Relaxed structures from a DFT study of an O vacancy near the interface of amorphous HfO2 on amorphous InGa3Zn2O8

They can include metastable forms and reference structures, such as a clean host or a free molecule. Learned potentials proposed many of the starting structures, and made any amorphous part.

A reaction's end (Ga30HHf40In10O159Zn20, charge +1), relaxed in r2SCAN:
260
Lattice="11 0 0 0 11 0 0 0 25.96" pbc="T T T"
O 6.281 8.389 0.005
Ga 0.851 4.844 0.197
O 0.608 1.322 0.369
Ga 1.804 9.348 0.544
O 4.506 5.734 0.727
O 4.282 10.978 0.661
O 0.529 8.043 0.814
O 3.441 8.448 0.909
Zn 4.757 1.881 0.975
O 10.258 5.829 0.953
In 9.716 2.426 1.078
O 7.683 9.953 1.328
Zn 7.265 0.84 1.722
O 1.819 5.505 1.682
O 7.168 5.857 1.709
Zn 7.074 7.961 1.781
In 9.776 9.809 1.822
O 1.025 10.358 1.928
Ga 1.389 1.286 2.116
O 6.204 2.603 2.138
Zn 5.703 4.562 2.07
Ga 4.498 9.758 2.088
O 3.144 2.016 2.165
Ga 0.494 6.771 2.271
O 9.031 7.777 2.327
O 0.578 3.026 2.368
In 3.456 6.76 2.448
O 9.325 0.852 2.466
O 8.884 3.711 2.541
Ga 8.887 5.596 2.515
Zn 2.615 3.831 2.678
O 5.227 8.062 2.852
O 5.766 0.038 2.998
O 1.694 7.846 3.167
O 4.23 4.884 3.359
O 3.334 10.155 3.464
Zn 7.546 2.852 3.609
O 10.577 5.788 3.56
Zn 4.049 1 3.68
Ga 1.498 9.658 3.718
Ga 0.153 4.057 3.873
O 10.309 9.627 3.987
O 1.164 0.747 4.055
O 8.164 6.034 4.28
In 10.077 0.781 4.489
In 9.065 7.927 4.48
Ga 6.739 10.617 4.48
O 1.886 4.25 4.553
Ga 5.453 7.84 4.699
O 7.101 8.851 4.698
O 8.018 0.936 4.946
O 3.474 6.888 4.855
O 10.214 2.942 5.002
O 6.608 3.521 5.099
Ga 3.455 5.035 5.132
O 3.69 1.933 5.262
Ga 7.216 5.157 5.538
O 1.651 9.355 5.593
O 5.884 6.39 5.713
O 5.886 0.194 6.012
In 1.916 1.191 6.003
Ga 2.764 8.025 6.093
Zn 5.064 2.873 6.151
O 4.578 8.669 6.334
O 9.769 7.872 6.441
O 10.803 0.302 6.552
Zn 0.025 9.306 6.65
Ga 7.456 1.084 6.767
Ga 10.436 3.359 6.766
O 4.052 4.501 6.805
Ga 4.754 10.342 7.14
O 7.982 5.127 7.248
O 10.57 5.112 7.217
O 1.043 2.609 7.288
O 3.067 0.026 7.424
Zn 5.684 7.231 7.393
O 6.309 2.295 7.572
O 9.084 2.292 7.568
Ga 9.153 6.562 7.575
O 2.029 7.415 7.673
O 8.306 10.74 7.819
Ga 9.934 0.616 8.199
Zn 0.978 5.819 8.187
O 7.452 7.579 8.178
O 0.428 9.783 8.637
In 7.696 3.591 8.674
Ga 4.183 4.672 8.708
O 5.783 10.251 8.653
O 4.537 6.669 8.846
Ga 7.481 9.34 8.811
Ga 2.214 10.352 8.913
Zn 1.763 2.64 8.984
O 3.736 2.895 9.13
Zn 5.393 1.676 9.176
O 10.239 6.777 9.184
Ga 2.853 7.397 9.397
O 5.984 4.614 9.476
O 2.394 5.47 9.555
O 3.447 9.169 9.602
Ga 10.801 8.581 9.924
O 1.875 0.782 9.966
O 9.852 0.982 10.037
O 9.037 9.127 10.048
O 7.118 2.163 10.12
In 6.267 6.556 10.162
O 8.948 4.008 10.523
O 6.492 8.681 10.453
Ga 9.623 5.74 10.636
O 1.361 7.801 10.602
Ga 4.954 9.89 10.563
O 4.76 0.717 10.668
O 1.243 3.171 10.755
Ga 8.16 0.843 10.859
Zn 0.424 0.363 11.123
H 7.414 10.539 11.117
In 3.255 2.009 11.213
O 8.142 6.608 11.187
Ga 1.935 4.868 11.375
Ga 8.102 8.454 11.492
Zn 7.298 3.357 11.696
O 3.604 4.044 11.696
O 0.048 5.303 11.677
O 5.181 6.674 11.947
O 0.049 9.576 11.883
In 10.42 3.132 11.977
O 4.718 9.508 12.349
Ga 1.122 8.041 12.49
O 8.018 1.628 12.572
Ga 4.808 5.04 12.572
O 10.915 1.28 12.788
O 2.122 6.309 12.807
O 2.778 0.914 12.909
O 6.293 4.078 13.07
Zn 5.809 8.153 13.168
O 7.749 8.568 13.233
O 1.266 3.644 13.38
O 10.578 7.363 13.362
Zn 10.31 10.426 13.472
Zn 3.508 10.21 13.567
O 9.676 4.138 13.765
Hf 0.263 5.47 13.859
O 2.139 8.629 13.994
Hf 1.532 1.845 14.147
Hf 7.31 0.954 14.348
O 4.281 5.24 14.39
Zn 9.008 7.643 14.501
Hf 3.197 6.956 14.689
O 8.878 10.756 14.742
O 5.615 2.071 14.865
O 4.978 7.941 14.912
O 0.514 10.825 15.027
Hf 5.697 4.065 15.14
O 1.664 5.709 15.348
O 6.05 10.621 15.324
O 8.39 2.206 15.464
O 2.961 2.387 15.541
O 3.261 10.558 15.466
O 7.291 5.131 15.638
O 10.082 5.963 15.57
O 0.345 2.206 15.783
Hf 9.104 4.175 15.81
Hf 9.919 0.869 16.148
O 7.987 8.003 16.066
Hf 1.563 9.486 16.147
Hf 4.503 0.947 16.211
Hf 6.151 8.868 16.44
O 2.725 7.722 16.573
O 10.985 8.124 16.675
O 5.37 4.008 17.104
O 10.931 4.147 17.052
Hf 0.678 6.221 17.073
Hf 1.784 3.003 17.173
O 10.117 10.4 17.512
O 5.927 1.225 17.641
O 5.478 7.203 17.557
O 8.419 4.281 17.721
Hf 9.128 8.517 17.738
O 9.483 1.834 17.921
O 3.466 1.896 17.93
Hf 6.823 5.624 17.861
O 7.463 9.693 17.923
O 4.89 9.751 17.885
O 2.12 10.175 17.861
O 2.166 4.85 18.001
Hf 3.672 8.088 18.44
O 1.002 1.81 18.583
O 8.232 6.872 18.649
Hf 5.256 2.848 18.845
Hf 10.035 3.657 18.909
O 10.736 5.788 18.896
O 1.647 7.533 18.959
Hf 6.398 10.96 19.243
Hf 10.055 0.427 19.286
Hf 2.65 0.517 19.355
O 6.075 4.768 19.482
O 10.129 8.461 19.536
O 3.828 6.469 19.68
O 6.903 2.098 19.818
Hf 1.769 5.639 19.919
O 4.61 0.941 20.011
O 3.23 9.434 20.077
O 8.342 10.817 20.133
O 0.768 10.794 20.189
O 0.707 3.927 20.318
O 8.83 4.545 20.255
Hf 9.457 6.516 20.443
O 9.836 2.099 20.483
O 4.155 3.454 20.451
Hf 0.957 8.78 20.517
O 6.119 9.753 20.94
O 2.337 1.63 21.146
Hf 4.724 5.331 21.21
Hf 7.602 3.27 21.3
O 0.401 6.805 21.257
O 8.036 7.692 21.303
Hf 0.535 2.328 21.548
O 2.638 5.596 21.747
Hf 8.09 9.632 21.819
Hf 4.349 9.049 21.869
O 10.253 9.482 21.929
Hf 4.189 2.021 22.023
O 6.625 4.903 22.013
O 5.284 7.189 22.023
O 2.272 8.44 22.148
O 6.208 2.147 22.507
O 9.14 5.726 22.455
O 4.195 10.966 22.519
O 4.224 3.985 22.914
Hf 7.237 6.678 22.945
O 8.684 2.833 22.954
O 0.459 3.502 23.139
Hf 1.616 6.762 23.085
O 0.413 0.946 23.229
O 7.212 8.701 23.503
O 8.659 10.769 23.494
Hf 10.649 10.16 23.742
Hf 9.627 4.407 23.896
O 3.155 1.721 24.026
O 0.301 8.203 23.956
O 4.274 8.926 24.011
Hf 7.091 2.197 24.408
O 3.092 6.365 24.404
O 0.305 5.795 24.523
O 5.789 5.966 24.466
Hf 3.909 10.862 24.558
O 6.053 0.309 24.677
Hf 1.251 2.187 24.667
O 8.484 6.525 24.724
Hf 4.126 4.483 24.805
O 1.91 10.286 24.946
O 8.019 3.91 25.095
Hf 7.485 9.968 25.159
O 5.409 3.001 25.403
Hf 10.178 7.36 25.398
Hf 4.631 7.458 25.35
O 10.659 3.495 25.526
O 2.317 3.821 25.486
O 9.591 9.413 25.512
Zn 7.181 5.475 25.811
O 8.187 1.255 25.884

A reaction's end (Ga30HHf40In10O159Zn20, charge +1), relaxed in r2SCAN:
260
Lattice="11 0 0 0 11 0 0 0 25.96" pbc="T T T"
O 6.269 8.391 0.014
Ga 0.847 4.835 0.208
O 0.619 1.324 0.371
Ga 1.803 9.352 0.55
O 4.508 5.73 0.733
O 4.272 10.977 0.663
O 0.487 8.082 0.845
O 3.436 8.444 0.915
Zn 4.766 1.877 0.978
O 10.265 5.832 0.958
In 9.718 2.428 1.08
O 7.695 9.948 1.329
Zn 7.282 0.838 1.719
O 1.825 5.519 1.68
O 7.172 5.857 1.72
Zn 7.071 7.963 1.783
In 9.793 9.791 1.819
O 1.05 10.367 1.938
Ga 1.402 1.296 2.114
O 6.208 2.608 2.148
Zn 5.707 4.56 2.075
Ga 4.502 9.76 2.089
O 3.158 2.025 2.168
Ga 0.502 6.78 2.276
O 9.364 0.838 2.445
O 0.597 3.045 2.353
O 9.016 7.772 2.35
O 8.889 3.714 2.548
Ga 8.886 5.601 2.535
In 3.467 6.762 2.454
Zn 2.634 3.839 2.686
O 5.237 8.066 2.861
O 5.773 0.041 2.979
O 1.708 7.853 3.174
O 4.242 4.893 3.375
O 3.359 10.161 3.483
Zn 7.548 2.849 3.621
O 10.582 5.801 3.563
Zn 4.067 1.015 3.684
Ga 1.524 9.669 3.72
Ga 0.165 4.072 3.857
O 1.186 0.76 4.05
O 10.309 9.629 4.004
O 8.181 6.025 4.32
In 10.094 0.788 4.474
In 9.054 7.936 4.494
Ga 6.737 10.625 4.465
O 1.893 4.274 4.552
Ga 5.459 7.836 4.711
O 7.098 8.866 4.724
O 8.005 0.994 4.85
O 3.5 6.906 4.865
O 10.235 2.946 4.98
O 6.645 3.512 5.148
Ga 3.459 5.048 5.148
O 3.704 1.982 5.249
Ga 7.236 5.157 5.592
O 1.659 9.365 5.597
O 5.9 6.392 5.736
O 5.891 0.228 5.992
In 1.942 1.216 5.998
Ga 2.777 8.043 6.1
Zn 5.058 2.912 6.181
O 4.591 8.686 6.353
O 10.857 0.35 6.537
O 9.71 7.924 6.482
Zn 0.015 9.34 6.622
Ga 7.461 1.191 6.666
Ga 10.476 3.388 6.731
O 4.056 4.536 6.836
O 10.636 5.156 7.119
Ga 4.808 10.357 7.163
O 1.085 2.661 7.272
O 8.014 5.114 7.307
O 3.122 0.063 7.428
Zn 5.589 7.212 7.411
O 9.106 2.334 7.52
O 6.323 2.316 7.587
Ga 9.231 6.51 7.555
O 8.362 10.777 7.556
O 2.092 7.389 7.677
Ga 9.927 0.66 8.161
Zn 1.013 5.803 8.192
O 7.374 7.554 8.192
Ga 7.599 9.373 8.503
O 0.47 9.757 8.587
In 7.765 3.527 8.739
O 5.888 10.204 8.658
Ga 4.19 4.678 8.757
O 4.588 6.634 8.948
Ga 2.213 10.367 8.877
Zn 1.764 2.625 8.983
O 3.742 2.898 9.145
Zn 5.434 1.726 9.204
O 10.284 6.732 9.169
Ga 2.878 7.398 9.416
O 6.019 4.528 9.508
O 2.394 5.478 9.572
O 3.467 9.191 9.553
Ga 10.783 8.561 9.849
O 9.005 9.123 9.756
O 1.881 0.77 9.976
O 9.837 0.98 9.981
O 7.209 2.005 10.134
In 6.514 6.456 10.067
O 8.888 4.099 10.564
O 1.369 7.841 10.592
O 6.272 8.634 10.612
Ga 4.863 9.968 10.577
O 4.765 0.768 10.682
O 1.248 3.185 10.747
Ga 9.597 5.836 10.709
Ga 8.105 0.533 10.949
Zn 0.358 0.341 11.061
In 3.229 2.046 11.226
O 8.236 6.912 11.164
H 5.756 8.085 11.273
Ga 1.931 4.884 11.395
Ga 8.08 8.956 11.435
Zn 7.216 3.166 11.714
O 3.624 4.094 11.679
O 0.036 5.31 11.685
O 10.925 9.543 11.825
In 10.395 3.144 11.927
O 5.36 6.695 11.903
O 4.634 9.469 12.359
Ga 4.858 5.09 12.526
Ga 1.072 8.05 12.478
O 7.877 1.491 12.612
O 10.891 1.287 12.744
O 2.109 6.329 12.802
O 2.782 0.931 12.915
O 6.28 4.05 13.048
O 7.72 8.644 13.206
Zn 5.84 8.226 13.311
O 1.268 3.647 13.354
O 10.572 7.355 13.401
Zn 10.245 10.462 13.438
Zn 3.453 10.207 13.59
O 9.67 4.113 13.758
Hf 0.242 5.458 13.867
O 2.092 8.634 13.993
Hf 1.502 1.849 14.129
O 4.298 5.285 14.338
Hf 7.279 0.904 14.415
Zn 8.959 7.713 14.434
Hf 3.156 6.955 14.685
O 8.866 10.72 14.795
O 5.592 2.061 14.877
O 4.931 7.948 14.955
O 0.493 10.824 14.993
Hf 5.666 4.06 15.116
O 1.662 5.679 15.348
O 5.987 10.585 15.343
O 8.389 2.185 15.478
O 2.936 2.393 15.533
O 3.216 10.561 15.485
O 7.268 5.106 15.623
O 10.084 5.925 15.582
O 0.332 2.206 15.771
Hf 9.082 4.157 15.802
O 7.967 7.986 16.05
Hf 9.918 0.86 16.156
Hf 4.462 0.954 16.21
Hf 1.513 9.483 16.154
Hf 6.136 8.853 16.482
O 2.684 7.718 16.574
O 10.962 8.098 16.674
O 5.346 3.999 17.088
O 10.915 4.12 17.07
Hf 0.659 6.195 17.069
Hf 1.764 2.993 17.172
O 10.152 10.38 17.508
O 5.9 1.21 17.636
O 5.454 7.184 17.561
O 8.399 4.264 17.716
Hf 9.124 8.498 17.723
Hf 6.805 5.608 17.849
O 9.462 1.807 17.931
O 3.446 1.887 17.928
O 4.89 9.726 17.937
O 7.471 9.698 17.914
O 2.114 10.146 17.872
O 2.15 4.84 18.003
Hf 3.639 8.08 18.444
O 0.989 1.782 18.574
O 8.217 6.862 18.635
Hf 5.239 2.841 18.837
Hf 10.011 3.637 18.91
O 10.718 5.777 18.898
O 1.623 7.523 18.97
Hf 6.377 10.951 19.246
Hf 10.038 0.401 19.29
Hf 2.63 0.502 19.357
O 6.055 4.76 19.471
O 10.108 8.457 19.533
O 3.805 6.461 19.682
O 6.884 2.092 19.813
Hf 1.746 5.626 19.921
O 4.593 0.934 20.011
O 3.205 9.424 20.089
O 8.32 10.808 20.14
O 0.752 10.784 20.2
O 0.688 3.909 20.312
O 8.812 4.535 20.256
O 4.142 3.445 20.449
Hf 9.438 6.507 20.439
O 9.822 2.079 20.483
Hf 0.94 8.768 20.525
O 6.102 9.744 20.944
O 2.324 1.621 21.146
Hf 4.707 5.324 21.206
Hf 7.584 3.259 21.299
O 0.381 6.794 21.262
O 8.016 7.681 21.3
Hf 0.519 2.311 21.547
O 2.621 5.581 21.747
Hf 8.071 9.621 21.821
Hf 4.333 9.04 21.873
O 10.237 9.464 21.933
Hf 4.176 2.013 22.02
O 6.61 4.896 22.007
O 5.266 7.179 22.026
O 2.258 8.427 22.154
O 6.195 2.139 22.508
O 9.123 5.72 22.459
O 4.183 10.96 22.52
O 8.673 2.825 22.95
O 4.214 3.979 22.915
Hf 7.223 6.669 22.947
O 0.448 3.494 23.134
Hf 1.607 6.749 23.087
O 0.401 0.937 23.234
O 7.194 8.692 23.504
O 8.645 10.763 23.492
Hf 10.636 10.149 23.742
Hf 9.622 4.397 23.89
O 3.149 1.717 24.025
O 0.304 8.197 23.967
O 4.265 8.921 24.015
Hf 7.086 2.193 24.407
O 3.087 6.358 24.407
O 0.298 5.787 24.526
O 5.785 5.961 24.472
Hf 3.904 10.859 24.559
O 6.048 0.305 24.683
Hf 1.247 2.183 24.664
O 8.474 6.537 24.73
Hf 4.122 4.477 24.804
O 1.908 10.281 24.948
O 8.011 3.914 25.085
Hf 7.479 9.959 25.159
O 5.407 2.996 25.404
Hf 10.174 7.351 25.4
Hf 4.624 7.452 25.352
O 10.653 3.492 25.525
O 2.311 3.818 25.488
O 9.579 9.406 25.501
Zn 7.182 5.475 25.82
O 8.185 1.261 25.886

A reaction's end (Ga30HHf40In10O159Zn20, charge +1), relaxed in HSE06:
260
Lattice="11 0 0 0 11 0 0 0 25.96" pbc="T T T"
O 6.278 8.4 0.004
Ga 0.843 4.858 0.179
O 0.606 1.335 0.379
Ga 1.796 9.355 0.555
O 4.496 5.752 0.721
O 4.297 10.986 0.662
O 0.521 8.053 0.814
O 10.252 5.848 0.942
O 3.437 8.461 0.907
Zn 4.748 1.893 0.982
In 9.721 2.431 1.086
O 7.692 9.964 1.312
Zn 7.267 0.845 1.715
O 1.81 5.511 1.664
O 7.168 5.858 1.707
Zn 7.068 7.968 1.779
In 9.763 9.816 1.832
O 1.006 10.363 1.934
Ga 1.38 1.286 2.127
O 6.2 2.612 2.142
Zn 5.693 4.577 2.072
Ga 4.494 9.769 2.09
O 3.131 2.02 2.171
Ga 0.491 6.772 2.26
O 9.02 7.791 2.34
O 0.57 3.018 2.38
In 3.447 6.77 2.433
O 9.321 0.86 2.474
O 8.889 3.723 2.536
Ga 8.885 5.608 2.519
Zn 2.593 3.84 2.67
O 5.21 8.071 2.854
O 5.763 0.04 3.008
O 1.696 7.847 3.148
O 4.207 4.905 3.345
O 3.316 10.168 3.446
O 10.577 5.785 3.541
Zn 7.541 2.878 3.603
Zn 4.032 1.005 3.681
Ga 1.49 9.655 3.714
Ga 0.139 4.057 3.87
O 10.29 9.633 3.983
O 1.152 0.745 4.071
O 8.174 6.044 4.287
In 10.07 0.779 4.495
O 1.873 4.262 4.544
In 9.046 7.944 4.484
Ga 6.73 10.624 4.49
Ga 5.441 7.845 4.697
O 7.088 8.859 4.686
O 3.473 6.898 4.855
O 8.018 0.923 4.968
O 10.217 2.941 5.008
O 6.604 3.55 5.09
Ga 3.434 5.051 5.115
O 3.689 1.914 5.282
Ga 7.217 5.178 5.545
O 1.637 9.34 5.58
O 5.896 6.416 5.724
O 5.885 0.19 6.028
In 1.911 1.189 6.006
Zn 5.065 2.888 6.143
Ga 2.766 8.034 6.09
O 4.57 8.681 6.319
O 9.771 7.867 6.431
O 10.787 0.296 6.561
Zn 0.027 9.304 6.663
Ga 7.443 1.076 6.777
Ga 10.44 3.364 6.767
O 4.04 4.516 6.78
Ga 4.747 10.34 7.147
O 7.997 5.136 7.247
O 10.577 5.108 7.23
O 1.031 2.586 7.29
O 3.054 0.01 7.422
Zn 5.707 7.274 7.401
O 6.316 2.303 7.571
O 9.082 2.312 7.575
Ga 9.155 6.574 7.579
O 2.041 7.423 7.67
O 8.29 10.756 7.846
Ga 9.915 0.642 8.188
Zn 0.977 5.848 8.185
O 7.477 7.597 8.181
In 7.698 3.609 8.67
Ga 4.182 4.708 8.674
O 0.444 9.761 8.651
O 5.767 10.175 8.651
O 4.539 6.697 8.841
Ga 7.491 9.343 8.845
Ga 2.212 10.361 8.925
Zn 1.78 2.642 8.976
O 3.733 2.942 9.125
Zn 5.381 1.768 9.196
O 10.238 6.771 9.192
O 5.984 4.649 9.411
Ga 2.854 7.413 9.394
O 2.408 5.488 9.551
O 3.426 9.18 9.636
Ga 10.812 8.576 9.938
O 1.861 0.795 9.964
O 9.837 0.98 10.022
O 7.105 2.233 10.136
O 9.051 9.109 10.087
In 6.246 6.549 10.174
O 8.985 3.986 10.547
O 6.498 8.65 10.473
Ga 4.964 9.901 10.547
O 4.724 0.727 10.615
Ga 9.637 5.722 10.638
O 1.361 7.786 10.614
Ga 8.126 0.857 10.8
O 1.268 3.188 10.752
H 7.332 10.559 10.835
Zn 0.399 0.36 11.109
In 3.242 2.01 11.216
O 8.137 6.566 11.17
Ga 1.963 4.886 11.362
Ga 8.105 8.399 11.494
O 3.611 4.034 11.711
O 0.071 5.31 11.678
Zn 7.365 3.342 11.76
O 0.071 9.575 11.893
In 10.481 3.149 11.98
O 5.192 6.645 11.964
O 4.755 9.543 12.341
Ga 1.126 8.032 12.497
O 7.952 1.515 12.555
Ga 4.816 5.016 12.596
O 10.914 1.288 12.779
O 2.135 6.299 12.815
O 2.778 0.918 12.904
O 6.298 4.056 13.095
Zn 5.808 8.16 13.159
O 7.76 8.549 13.227
O 1.266 3.63 13.395
O 10.59 7.353 13.368
Zn 3.509 10.207 13.549
Zn 10.32 10.438 13.472
O 9.683 4.136 13.755
Hf 0.278 5.462 13.859
O 2.154 8.617 13.99
Hf 1.532 1.826 14.156
Hf 7.305 0.921 14.366
O 4.295 5.226 14.409
Zn 9.007 7.624 14.505
Hf 3.209 6.946 14.693
O 8.888 10.746 14.754
O 5.62 2.054 14.894
O 4.988 7.928 14.909
O 0.525 10.829 15.034
Hf 5.708 4.047 15.16
O 6.049 10.603 15.337
O 1.671 5.713 15.352
O 8.403 2.192 15.453
O 3.263 10.55 15.456
O 2.956 2.363 15.551
O 10.095 5.942 15.568
O 7.303 5.106 15.652
O 0.343 2.209 15.784
Hf 9.119 4.155 15.812
O 7.996 7.99 16.079
Hf 1.578 9.476 16.146
Hf 4.5 0.926 16.224
Hf 9.926 0.863 16.152
Hf 6.155 8.844 16.451
O 2.739 7.722 16.572
O 10.993 8.113 16.682
O 5.385 4.005 17.124
O 10.937 4.138 17.06
Hf 0.676 6.205 17.073
Hf 1.785 2.992 17.175
O 10.11 10.392 17.515
O 5.49 7.184 17.563
O 5.923 1.21 17.652
O 8.436 4.274 17.722
Hf 9.132 8.509 17.744
O 9.495 1.827 17.921
O 3.47 1.891 17.932
Hf 6.835 5.6 17.876
O 4.894 9.729 17.885
O 7.461 9.675 17.927
O 2.134 10.172 17.854
O 2.16 4.844 17.999
Hf 3.678 8.072 18.444
O 1.011 1.794 18.578
O 8.24 6.86 18.657
Hf 5.258 2.83 18.857
Hf 10.045 3.648 18.917
O 10.747 5.776 18.906
O 1.658 7.523 18.963
Hf 6.4 10.948 19.246
Hf 10.064 0.422 19.285
Hf 2.65 0.509 19.355
O 6.1 4.734 19.502
O 10.134 8.446 19.54
O 3.829 6.442 19.673
O 6.899 2.082 19.831
Hf 1.769 5.632 19.918
O 4.607 0.935 20.01
O 3.24 9.42 20.074
O 8.348 10.806 20.125
O 0.777 10.778 20.177
O 0.716 3.916 20.32
O 8.843 4.532 20.263
Hf 9.458 6.511 20.445
O 9.864 2.084 20.477
O 4.163 3.449 20.461
Hf 0.958 8.77 20.515
O 6.126 9.757 20.945
O 2.339 1.623 21.145
Hf 4.713 5.33 21.22
Hf 7.57 3.293 21.296
O 0.405 6.803 21.258
O 8.046 7.695 21.309
Hf 0.543 2.322 21.554
O 2.636 5.603 21.747
Hf 8.097 9.633 21.817
Hf 4.353 9.057 21.873
O 10.259 9.488 21.928
Hf 4.184 2.02 22.029
O 6.61 4.921 22.024
O 5.277 7.197 22.015
O 2.275 8.443 22.141
O 6.197 2.167 22.516
O 9.128 5.728 22.456
O 4.198 10.972 22.528
O 8.665 2.847 22.937
O 4.211 3.987 22.917
Hf 7.232 6.691 22.944
O 0.449 3.494 23.145
Hf 1.618 6.773 23.082
O 0.416 0.949 23.239
O 7.203 8.713 23.493
O 8.666 10.762 23.495
Hf 10.652 10.162 23.741
Hf 9.626 4.404 23.883
O 3.149 1.72 24.031
O 0.311 8.213 23.958
O 4.269 8.935 24.01
Hf 7.081 2.218 24.412
O 3.091 6.375 24.404
O 0.299 5.802 24.512
O 5.782 5.981 24.467
Hf 3.911 10.868 24.564
O 6.062 0.322 24.681
Hf 1.248 2.194 24.676
O 8.48 6.558 24.716
Hf 4.12 4.5 24.8
O 1.919 10.297 24.965
O 8.013 3.933 25.07
Hf 7.488 9.971 25.149
O 5.4 3.02 25.409
Hf 10.179 7.369 25.392
Hf 4.628 7.47 25.351
O 10.652 3.504 25.532
O 2.31 3.832 25.477
O 9.594 9.417 25.508
Zn 7.193 5.498 25.803
O 8.189 1.293 25.889
